Relaxed point defects in Ba2V2O7 (P-1)

Each is one defect in a periodic cell, named by the atoms that it adds and removes. Nearby atoms may have rearranged, and its site needn't be the most stable one. Unless it was free, the lattice is the bulk crystal's, which may come from another functional.

One interstitial H atom (Ba16HO56V16, charge +1), loosely relaxed in r2SCAN:
89
Lattice="7.2867 -7.3392 -0.0006 7.3867 7.347 -0.0132 0.5719 2.1828 13.3827" pbc="T T T"
H 3.613 3.59 0.036
O 5.186 0.579 0.341
O 12.468 0.588 0.267
O 3.122 2.679 0.422
O 7.312 -2.262 0.61
O 10.297 2.48 0.618
O 7.368 5.058 0.578
V 8.54 -1.203 1.115
V 8.564 6.146 1.109
V 4.267 1.716 1.366
V 11.558 1.691 1.394
Ba 4.963 -1.811 1.901
Ba 12.407 -1.666 1.977
O 7.783 7.334 2.005
Ba 8.036 -4.565 2.098
O 9.592 -2.129 2.076
O 7.852 -0.008 2.07
Ba 8.114 2.775 2.13
O 9.581 5.252 2.138
O 5.224 -4.553 2.181
O 5.302 2.764 2.172
O 3.47 0.811 2.516
O 10.939 0.688 2.61
O 6.782 -2.612 3.981
O 6.835 4.724 4.018
O 9.665 -4.031 4.458
O 9.704 3.323 4.491
O 7.523 -5.713 4.611
O 4.607 -1.089 4.583
Ba 9.192 -1.135 4.587
O 11.957 -1.121 4.661
O 7.571 1.632 4.657
Ba 9.246 6.151 4.662
Ba 4.87 1.749 4.805
Ba 12.218 1.758 4.791
V 5.833 -2.057 5.279
V 5.904 5.258 5.341
V 8.768 -5.003 5.503
V 8.82 2.343 5.544
O 2.529 1.086 5.995
O 9.879 1.095 6.005
O 5.205 -3.343 6.153
O 5.287 3.957 6.2
O 6.925 -1.07 6.344
O 7.001 6.257 6.391
O 8.218 -4.071 6.97
O 8.288 3.256 7.029
O 9.943 -1.778 7.161
O 10.025 5.513 7.226
O 5.319 1.073 7.376
O 12.67 1.076 7.38
V 6.391 -0.168 7.836
V 6.444 7.174 7.866
V 9.321 -3.076 8.018
V 9.382 4.233 8.101
Ba 2.982 0.414 8.591
Ba 10.338 0.421 8.586
Ba 5.976 -3.994 8.723
O 7.632 0.563 8.718
O 3.26 3.296 8.701
Ba 6.028 3.312 8.78
O 10.603 3.26 8.798
O 7.678 7.904 8.758
O 5.519 -1.153 8.889
O 5.559 6.189 8.908
O 8.39 -2.538 9.339
O 8.441 4.801 9.396
O 11.782 1.349 10.844
O 4.283 1.487 10.763
O 5.637 -3.062 11.238
Ba 7.119 -0.584 11.248
O 9.924 -0.597 11.199
O 9.99 6.738 11.209
O 7.4 2.208 11.296
O 5.626 4.298 11.301
Ba 7.156 6.77 11.281
O 7.453 -5.127 11.364
Ba 2.794 3.85 11.375
Ba 10.256 3.978 11.479
V 3.664 0.491 11.986
V 10.978 0.451 12.007
V 6.657 -3.95 12.266
V 6.695 3.389 12.254
O 7.85 -2.86 12.797
O 4.928 -0.298 12.759
O 7.905 4.464 12.763
O 12.089 -0.491 12.944
O 10.057 1.599 13.041
O 2.766 1.604 13.115

One interstitial H atom (Ba16HO56V16, charge -1), loosely relaxed in r2SCAN:
89
Lattice="7.2867 -7.3392 -0.0006 7.3867 7.347 -0.0132 0.5719 2.1828 13.3827" pbc="T T T"
O 12.376 0.635 0.237
O 5.166 0.618 0.306
O 7.279 -2.28 0.587
O 2.944 2.457 0.614
O 10.262 2.499 0.646
O 7.283 4.986 0.661
V 8.51 -1.223 1.096
V 8.401 6.201 1.083
V 4.199 1.684 1.416
V 11.539 1.684 1.388
Ba 4.9 -1.808 1.874
Ba 12.294 -1.72 1.911
O 7.822 -0.017 2.042
O 9.571 5.293 1.998
Ba 7.992 -4.607 2.084
O 9.525 -2.151 2.095
Ba 8.076 2.806 2.103
O 5.225 -4.561 2.18
O 5.221 2.804 2.204
O 7.729 7.203 2.278
O 3.562 0.69 2.635
O 10.922 0.674 2.62
O 6.795 -2.619 3.991
O 6.825 4.669 4.025
O 9.674 -3.991 4.485
O 9.706 3.366 4.474
Ba 9.215 6.234 4.518
O 4.598 -1.148 4.634
Ba 9.182 -1.092 4.56
O 7.547 -5.696 4.653
O 11.937 -1.154 4.65
O 7.605 1.62 4.652
Ba 4.908 1.738 4.786
Ba 12.253 1.731 4.757
V 5.85 -2.091 5.303
V 5.894 5.236 5.325
V 8.797 -4.974 5.532
V 8.845 2.37 5.525
O 2.567 1.112 5.993
O 9.919 1.132 5.984
O 5.26 -3.392 6.178
O 5.297 3.945 6.217
O 6.99 6.266 6.347
O 6.936 -1.065 6.351
O 8.25 -4.078 7.019
O 8.305 3.252 7.023
O 9.948 -1.758 7.14
O 9.979 5.58 7.189
O 5.324 1.058 7.387
O 12.675 1.078 7.375
V 6.397 -0.181 7.848
V 6.443 7.162 7.835
V 9.348 -3.045 8.036
V 9.392 4.28 8.069
Ba 10.333 0.449 8.582
Ba 2.985 0.459 8.605
O 7.637 0.565 8.723
O 3.306 3.345 8.711
O 10.643 3.336 8.736
O 7.697 7.874 8.713
Ba 6.026 -4.04 8.85
Ba 6.061 3.285 8.803
O 5.533 -1.174 8.899
O 5.564 6.178 8.88
O 8.425 -2.468 9.337
O 8.448 4.808 9.381
O 4.305 1.522 10.749
O 11.678 1.497 10.734
O 7.526 -4.998 11.044
O 10.019 -0.615 11.168
O 10.023 6.747 11.184
Ba 7.163 -0.64 11.274
O 7.403 2.185 11.327
O 5.719 4.336 11.271
Ba 7.252 6.793 11.289
O 5.672 -3.109 11.374
Ba 2.954 3.926 11.447
Ba 10.357 3.993 11.505
V 3.694 0.511 11.979
V 11.042 0.505 11.954
V 6.852 -4.036 12.272
V 6.726 3.4 12.271
O 7.975 -2.843 12.726
O 4.974 -0.29 12.728
O 12.299 -0.268 12.754
O 7.965 4.448 12.778
O 2.827 1.563 13.117
O 10.069 1.566 13.063
H 15.173 2.133 13.337

One interstitial H atom (Ba16HO56V16, atomic moments summing to 0.9 μB), loosely relaxed in r2SCAN:
89
Lattice="7.2867 -7.3392 -0.0006 7.3867 7.347 -0.0132 0.5719 2.1828 13.3827" pbc="T T T"
H 10.757 -3.871 0.082
O 5.176 0.585 0.278
O 12.478 0.581 0.282
O 3.008 2.658 0.447
O 7.317 -2.274 0.601
O 10.283 2.446 0.605
O 7.341 5.092 0.561
V 8.528 -1.198 1.114
V 8.565 6.144 1.095
V 11.548 1.681 1.397
V 4.276 1.704 1.492
Ba 4.978 -1.756 1.895
Ba 12.376 -1.717 1.967
O 7.83 7.322 2.044
Ba 8.047 -4.573 2.084
O 9.577 -2.114 2.086
O 7.814 -0.023 2.076
Ba 8.066 2.776 2.086
O 9.578 5.206 2.082
O 5.205 -4.549 2.175
O 5.31 2.858 2.243
O 3.504 0.649 2.594
O 10.936 0.679 2.62
O 6.804 -2.631 3.996
O 6.872 4.754 4.022
O 9.67 -4.014 4.47
O 9.717 3.341 4.478
O 7.547 -5.723 4.621
O 4.623 -1.138 4.626
Ba 9.2 -1.121 4.587
O 7.594 1.624 4.639
Ba 9.256 6.213 4.579
O 11.964 -1.128 4.668
Ba 4.894 1.734 4.822
Ba 12.242 1.752 4.773
V 5.863 -2.089 5.305
V 5.925 5.263 5.339
V 8.781 -4.992 5.514
V 8.838 2.354 5.521
O 2.547 1.102 6.005
O 9.903 1.109 5.989
O 5.251 -3.379 6.186
O 5.324 3.954 6.199
O 6.946 -1.07 6.353
O 7.017 6.273 6.386
O 8.222 -4.078 6.988
O 8.292 3.244 7.015
O 9.937 -1.778 7.171
O 10.017 5.529 7.178
O 5.323 1.061 7.396
O 12.671 1.077 7.375
V 6.398 -0.179 7.846
V 6.446 7.176 7.86
V 9.324 -3.079 8.035
V 9.384 4.251 8.06
Ba 2.981 0.408 8.593
Ba 10.337 0.432 8.58
O 7.639 0.555 8.729
O 3.273 3.295 8.7
Ba 5.988 -4.025 8.776
Ba 6.038 3.3 8.794
O 10.608 3.29 8.767
O 7.674 7.913 8.759
O 5.529 -1.171 8.895
O 5.556 6.189 8.895
O 8.391 -2.545 9.355
O 8.442 4.822 9.356
O 4.285 1.478 10.747
O 11.726 1.417 10.8
O 9.937 -0.594 11.189
O 9.996 6.732 11.203
O 5.604 -3.037 11.27
Ba 7.132 -0.57 11.271
O 7.398 2.209 11.299
O 14.767 2.225 11.31
O 5.629 4.32 11.267
Ba 7.148 6.753 11.288
Ba 2.851 3.879 11.409
Ba 10.204 3.967 11.473
V 3.663 0.494 11.978
V 10.982 0.483 11.987
V 6.635 -3.946 12.266
V 6.671 3.393 12.26
O 7.85 -2.875 12.788
O 4.924 -0.285 12.766
O 7.897 4.481 12.773
O 12.141 -0.391 12.874
O 2.737 1.605 13.084
O 10.048 1.608 13.052
